Relaxed point defects in KPtBr3 (P21/c)

Each is one defect in a periodic cell, named by the atoms that it adds and removes. Nearby atoms may have rearranged, and its site needn't be the most stable one. Unless it was free, the lattice is the bulk crystal's, which may come from another functional.

Se in place of one Br atom (Br35K12Pt12Se, charge -1), loosely relaxed in r2SCAN+rVV10:
60
Lattice="7.9686 0 8.2807 6.7916 0 -9.4031 0 13.9038 0" pbc="T T T"
Pt 7.895 0.815 -8.091
Br 7.963 6.834 -7.974
Br 7.896 3.002 -7.027
Br 4.745 13.815 -6.456
Pt 4.763 7.728 -6.228
K 7.221 11.74 -5.938
Br 10.059 5.436 -5.502
Br 4.97 5.547 -5.118
Br 6.56 8.445 -4.726
K 4.563 2.177 -4.133
K 9.336 2.106 -4.014
Pt 11.84 6.164 -3.985
Br 11.963 0.08 -3.754
Pt 6.83 6.234 -3.672
Br 6.916 13.891 -3.533
Br 8.811 10.869 -3.254
Br 11.883 3.958 -2.966
Br 6.922 4.008 -2.703
Br 3.707 10.947 -2.508
Br 2.209 3.984 -2.336
Br 8.659 6.984 -2.242
Pt 8.689 13.107 -2.065
K 11.201 9.208 -1.808
Br 3.74 7.062 -1.697
Pt 3.944 13.199 -1.609
K 6.429 9.289 -1.413
Br 14.068 1.514 -1.327
K 1.327 9.151 -0.91
Se 8.737 1.243 -0.795
Br 4.388 1.525 -0.678
Br 10.466 12.386 -0.554
K 13.292 4.687 -0.08
Br 5.651 12.42 -0.032
K 8.474 4.621 0.081
Br 0.908 12.532 0.199
Pt 10.718 0.693 0.461
K 3.559 4.659 0.618
Br 10.952 6.94 0.583
Pt 6.085 0.758 0.928
Br 6.194 6.904 0.953
Br 12.692 9.939 1.045
Br 10.854 2.928 1.436
Br 7.725 9.968 1.604
Br 6.146 3.001 1.916
Br 2.83 9.873 1.904
Pt 7.898 7.716 2.496
Br 7.625 13.768 2.608
Br 2.874 0.041 2.786
K 10.336 11.784 2.763
Pt 2.965 7.641 2.867
K 5.235 11.679 3.286
Br 8.255 5.497 3.489
Br 9.642 8.459 4.056
Br 4.812 8.35 4.319
K 7.551 2.27 4.792
Pt 9.993 6.24 5.054
Br 10.195 0.14 5.16
Br 6.874 10.974 6.08
Br 6.797 6.964 6.915
Pt 6.993 13.204 7.054

Se in place of one Br atom (Br35K12Pt12Se, charge +1), loosely relaxed in r2SCAN+rVV10:
60
Lattice="7.9686 0 8.2807 6.7916 0 -9.4031 0 13.9038 0" pbc="T T T"
Br 7.946 6.723 -7.914
Br 7.975 3.004 -7.172
Pt 4.779 7.853 -6.232
K 7.217 11.885 -6.111
Br 10.121 5.334 -5.516
Br 5.011 5.661 -5.144
Br 6.579 8.56 -4.733
K 9.442 2.184 -4.322
K 4.563 2.382 -4.226
Pt 11.849 6.077 -3.954
Pt 6.923 6.334 -3.755
Br 6.976 0.156 -3.673
Br 11.879 13.862 -3.582
Br 8.859 11.111 -3.348
Br 2.361 0.159 -3.163
Br 11.894 3.871 -2.926
Br 7.088 4.081 -2.832
Br 8.749 7.135 -2.36
Br 2.255 3.928 -2.327
Br 3.67 10.905 -2.35
Pt 8.489 13.158 -1.988
K 11.294 9.28 -1.84
Br 3.777 7.018 -1.728
Pt 4.037 13.193 -1.627
K 6.403 9.202 -1.388
Br 14.033 1.404 -1.216
Br 4.651 1.552 -0.866
K 1.303 8.987 -0.841
Se 8.328 1.129 -0.574
Br 10.076 12.297 -0.33
K 13.231 4.705 -0.05
K 8.494 4.963 0.017
Br 5.693 12.369 -0.022
Br 1.074 12.531 0.087
Pt 10.298 0.648 0.636
K 3.628 4.689 0.579
Br 10.969 7.061 0.589
Pt 6.233 0.72 0.858
Br 6.13 6.902 1.023
Br 12.674 10.069 1.057
Pt 1.277 0.824 1.181
Br 10.492 2.909 1.517
Br 7.654 9.94 1.689
Br 6.358 2.965 1.822
Br 12.407 13.891 1.773
Br 2.736 9.798 1.984
Br 3.308 0.234 2.416
Pt 7.859 7.682 2.555
Br 7.499 13.676 2.724
Pt 2.942 7.554 2.915
K 10.317 11.534 2.991
K 5.12 11.485 3.439
Br 8.245 5.455 3.512
Br 9.628 8.399 4.093
Br 4.807 8.257 4.351
K 7.581 2.244 4.923
Pt 10.01 6.181 5.06
Br 7.022 10.947 6.022
Br 6.777 6.909 6.951
Pt 7.04 13.135 7.077
